Relaxed structures: Pnnm CuSe2(010) on I4/mmm Hf3Te2(001)

3 cells of CuSe2(010) on 4 of Hf3Te2(001), with [001] along [010]; the film is strained by −1.5% and −2.0% in the plane and +3.0% along its normal. The learned potential PET-MAD placed the film on the substrate, for up to three pairs of terminations. DFT then relaxed up to 6 Å on each side of the interface, with the rest of the substrate held and the rest of the film rigid, and the same atoms of each slab alone.

The strained slab of Pnnm CuSe2(010) alone (12 Cu and 24 Se atoms), relaxed in r2SCAN+rVV10:
36
Lattice="3.6801 0 0 0 14.7202 0 0 0 25.6" pbc="T T F"
Se 1.844 4.758 7.209
Se 1.843 9.665 7.209
Se 1.844 14.571 7.209
Cu 0.004 1.18 8.131
Cu 0.004 6.087 8.132
Cu 0.003 10.993 8.133
Se 1.844 2.772 8.468
Se 1.844 7.679 8.469
Se 1.843 12.586 8.47
Se 0.004 0.299 10.48
Se 0.004 5.205 10.48
Se 0.004 10.112 10.48
Cu 1.844 3.694 11.149
Cu 1.843 8.6 11.149
Cu 1.843 13.506 11.144
Se 0.004 2.206 11.832
Se 0.003 7.112 11.832
Se 0.003 12.02 11.831
Se 1.845 4.651 13.681
Se 1.845 9.557 13.681
Se 1.845 14.464 13.681
Cu 0.003 1.256 14.405
Cu 0.003 6.163 14.405
Cu 0.003 11.07 14.405
Se 1.841 2.777 15.073
Se 1.841 7.683 15.073
Se 1.841 12.59 15.073
Se 0.005 0.371 17
Se 0.005 5.278 17
Se 0.005 10.185 17
Cu 1.845 3.65 17.408
Cu 1.845 8.557 17.408
Cu 1.845 13.464 17.408
Se 0.005 2.295 18.338
Se 0.005 7.202 18.338
Se 0.005 12.108 18.338
